Relaxed structures: Fd-3m MgAl2O4(110) on Cmcm Sr2Ta2O7(010)

1 cell of MgAl2O4(110) on 2 of Sr2Ta2O7(010), with [1-10] along [001]; the film is strained by −0.2% and −1.9% in the plane and +0.9% along its normal. The learned potential PET-MAD placed the film on the substrate, for up to three pairs of terminations. DFT then relaxed up to 6 Å on each side of the interface, with the rest of the substrate held and the rest of the film rigid, and the same atoms of each slab alone.

The interface (28 Al, 14 Mg, 112 O, 16 Sr and 16 Ta atoms), relaxed in r2SCAN+rVV10:
186
Lattice="0 5.6893 0 -7.9098 0 0 0 0 60.48" pbc="T T F"
O -5.931 2.858 6.903
O -1.976 2.858 6.903
O -5.932 5.657 6.915
O -1.977 5.657 6.915
Sr -3.955 4.257 7.408
Sr 0 4.257 7.408
Ta -5.931 1.418 8.021
Ta -1.976 1.418 8.021
O -3.955 1.422 8.385
O 0 1.422 8.385
O -5.935 2.824 9.743
O -1.98 2.824 9.743
O -5.933 0.03 9.752
O -1.978 0.03 9.752
Sr -7.904 1.424 10.988
Sr -3.95 1.424 10.988
Ta -5.928 4.268 10.976
Ta -1.973 4.268 10.976
O -3.955 4.267 11.184
O 0 4.267 11.184
O -5.932 0 12.466
O -1.977 0 12.466
O -5.932 2.845 12.466
O -1.977 2.845 12.466
O -3.955 1.422 13.747
O 0 1.422 13.747
Sr -3.955 4.267 13.921
Sr 0 4.267 13.921
Ta -5.932 1.422 13.962
Ta -1.977 1.422 13.962
O -5.932 2.893 15.171
O -1.977 2.893 15.171
O -5.932 5.641 15.171
O -1.977 5.641 15.171
O -3.955 4.267 16.53
O 0 4.267 16.53
Ta -5.932 4.267 16.816
Ta -1.977 4.267 16.816
O -5.932 2.907 18.088
O -1.977 2.907 18.088
O -5.932 5.627 18.088
O -1.977 5.627 18.088
Sr -3.955 1.422 18.254
Sr 0 1.422 18.254
Sr -5.932 4.267 20.27
Sr -1.977 4.267 20.27
O -3.955 0.062 20.436
O 0 0.062 20.436
O -3.955 2.783 20.436
O 0 2.783 20.436
Ta -3.955 1.422 21.707
Ta 0 1.422 21.707
O -5.932 1.422 21.994
O -1.977 1.422 21.994
O -3.955 0.048 23.353
O 0 0.048 23.353
O -3.955 2.796 23.353
O 0 2.796 23.353
Sr -5.932 1.422 24.603
Sr -1.977 1.422 24.603
Ta -3.955 4.267 24.561
Ta 0 4.267 24.561
O -5.932 4.267 24.777
O -1.977 4.267 24.777
O -3.955 0 26.058
O 0 0 26.058
O -3.955 2.845 26.058
O 0 2.845 26.058
O -1.981 1.494 27.347
O -5.93 1.33 27.361
Ta -0.001 1.416 27.546
Sr -1.976 4.246 27.529
Sr -5.937 4.277 27.523
Ta -3.955 1.411 27.557
O -7.822 2.927 28.692
O -4.049 2.924 28.729
O -3.835 0.028 28.845
O -0.121 0.013 28.812
O -1.998 4.006 30.106
O -5.915 4.448 30.134
Ta -3.963 4.143 30.472
Ta -0.001 4.176 30.459
Sr -1.909 1.394 31.03
Sr -6.025 1.131 31.35
O -7.802 2.707 31.5
O -4.093 2.702 31.56
O -3.78 5.519 31.743
O -0.147 5.531 31.651
O -2.126 1.235 33.373
Al -3.708 0.413 33.523
O -5.581 0.413 33.58
Mg -0.749 0.395 34.54
Mg -2.611 2.937 34.602
O -3.761 4.655 34.624
O -7.537 4.524 34.781
O -3.96 1.618 34.945
O -7.503 1.855 34.876
Al -5.768 4.707 34.864
Al -5.782 1.627 35.019
O -5.737 3.215 35.937
Al -7.706 3.208 36.074
O -5.537 0.239 36.187
Al -3.661 0.312 36.276
O -1.811 0.316 36.303
O -1.658 3.157 36.298
Al -1.691 1.74 37.607
O -7.731 1.921 37.622
Mg -4.69 3.161 37.601
O -7.75 4.403 37.61
Al -1.702 4.573 37.601
O -3.581 4.726 37.629
Mg -6.729 0.307 37.694
O -3.591 1.579 37.658
O -1.798 0.312 38.891
O -1.613 3.155 38.891
Al -3.683 0.311 39.056
Al -7.638 3.155 39.057
O -5.568 0.31 39.221
O -5.752 3.157 39.221
Mg -0.726 0.309 40.495
O -3.771 1.573 40.495
Al -5.66 1.733 40.494
O -7.549 1.893 40.494
Mg -2.684 3.157 40.495
O -7.546 4.415 40.494
Al -5.66 4.578 40.495
O -3.773 4.74 40.494
O -5.568 0.311 41.768
O -5.753 3.156 41.768
Al -3.683 0.31 41.933
Al -7.637 3.156 41.933
O -1.798 0.312 42.098
O -1.613 3.154 42.098
Mg -6.639 0.312 43.372
O -3.591 1.571 43.37
Al -1.705 1.733 43.371
O -7.728 1.896 43.371
Mg -4.681 3.154 43.371
O -7.726 4.418 43.371
Al -1.705 4.578 43.371
O -3.594 4.738 43.371
O -1.798 0.312 44.645
O -1.613 3.155 44.644
Al -3.683 0.311 44.81
Al -7.638 3.155 44.81
O -5.568 0.31 44.975
O -5.752 3.157 44.975
Mg -0.726 0.309 46.248
O -3.771 1.573 46.248
Al -5.66 1.733 46.248
O -7.549 1.893 46.248
Mg -2.684 3.157 46.249
O -7.546 4.415 46.247
Al -5.66 4.578 46.248
O -3.773 4.74 46.248
O -5.568 0.311 47.521
O -5.753 3.156 47.521
Al -3.683 0.31 47.687
Al -7.637 3.156 47.687
O -1.798 0.312 47.852
O -1.613 3.154 47.852
Mg -6.718 0.312 49.067
O -3.588 1.584 49.093
Al -1.686 1.733 49.129
O -7.731 1.915 49.117
Mg -4.707 3.154 49.147
O -7.734 4.4 49.117
Al -1.688 4.578 49.129
O -3.587 4.724 49.097
O -1.815 0.312 50.435
O -1.635 3.156 50.406
Al -3.663 0.311 50.451
O -5.529 0.303 50.577
Al -7.689 3.162 50.664
O -5.743 3.163 50.83
Al -5.785 1.611 51.838
O -3.873 1.658 51.912
O -7.535 1.821 51.908
O -7.538 4.497 51.921
Al -5.782 4.703 51.855
Mg -2.664 3.139 51.995
O -3.851 4.65 51.954
Mg -0.77 0.321 52.264
Al -3.718 0.329 53.138
O -5.521 0.319 53.196
O -2.122 0.403 53.653

The strained slab of Fd-3m MgAl2O4(110) alone (28 Al, 14 Mg and 56 O atoms), relaxed in r2SCAN+rVV10:
98
Lattice="0 5.6893 0 -7.9098 0 0 0 0 33.6" pbc="T T F"
O -2.185 1.119 6.618
O -5.515 0.381 6.856
Al -3.721 0.434 6.973
Mg -0.797 0.366 7.837
Mg -2.572 2.893 7.885
O -3.762 4.576 7.886
O -7.558 4.507 8.064
Al -5.777 4.682 8.124
O -7.543 1.819 8.188
Al -5.813 1.593 8.274
O -3.956 1.622 8.327
O -5.766 3.187 9.212
Al -7.713 3.191 9.374
O -5.553 0.208 9.474
Al -3.694 0.323 9.646
O -1.842 0.302 9.626
O -1.666 3.14 9.612
Al -1.697 1.729 10.927
O -7.74 1.905 10.941
Mg -4.725 3.15 10.892
O -7.761 4.388 10.918
Al -1.714 4.557 10.913
Mg -6.736 0.292 10.996
O -3.611 1.576 11.001
O -3.602 4.711 10.951
O -1.811 0.298 12.208
O -1.626 3.142 12.208
Al -3.695 0.298 12.373
Al -7.65 3.142 12.373
O -5.581 0.296 12.538
O -5.765 3.143 12.538
Mg -0.739 0.296 13.811
O -3.783 1.56 13.811
Al -5.673 1.72 13.811
O -7.562 1.88 13.811
Mg -2.696 3.144 13.812
O -7.559 4.402 13.811
Al -5.673 4.564 13.811
O -3.786 4.727 13.811
O -5.581 0.298 15.084
O -5.766 3.143 15.085
Al -7.65 3.143 15.25
Al -3.696 0.297 15.25
O -1.81 0.299 15.415
O -1.626 3.141 15.415
Mg -6.651 0.299 16.689
O -3.604 1.557 16.687
Al -1.718 1.72 16.688
O -7.741 1.883 16.688
Mg -4.694 3.14 16.688
O -7.738 4.405 16.688
Al -1.718 4.564 16.688
O -3.607 4.725 16.688
O -1.811 0.298 17.961
O -1.626 3.142 17.961
Al -3.695 0.298 18.127
Al -7.65 3.142 18.127
O -5.581 0.296 18.292
O -5.765 3.143 18.292
Mg -0.739 0.296 19.565
O -3.783 1.56 19.565
Al -5.673 1.72 19.565
O -7.562 1.88 19.565
Mg -2.696 3.144 19.565
O -7.559 4.402 19.564
Al -5.673 4.564 19.565
O -3.786 4.727 19.565
O -5.581 0.298 20.838
O -5.766 3.143 20.838
Al -3.696 0.297 21.004
Al -7.65 3.143 21.003
O -1.81 0.299 21.169
O -1.626 3.141 21.169
Mg -6.731 0.298 22.384
O -3.601 1.571 22.41
Al -1.699 1.72 22.445
O -7.744 1.902 22.434
O -7.746 4.387 22.434
Al -1.7 4.564 22.445
O -3.6 4.711 22.414
Mg -4.72 3.141 22.464
O -1.648 3.143 23.723
Al -3.675 0.297 23.767
O -1.828 0.298 23.752
O -5.542 0.29 23.894
Al -7.701 3.149 23.981
O -5.755 3.15 24.146
Al -5.797 1.598 25.155
O -3.886 1.645 25.229
O -7.548 1.808 25.225
O -7.55 4.484 25.238
Al -5.795 4.69 25.171
Mg -2.676 3.126 25.312
O -3.864 4.637 25.27
Mg -0.783 0.307 25.581
O -5.534 0.306 26.513
Al -3.73 0.316 26.455
O -2.135 0.39 26.97
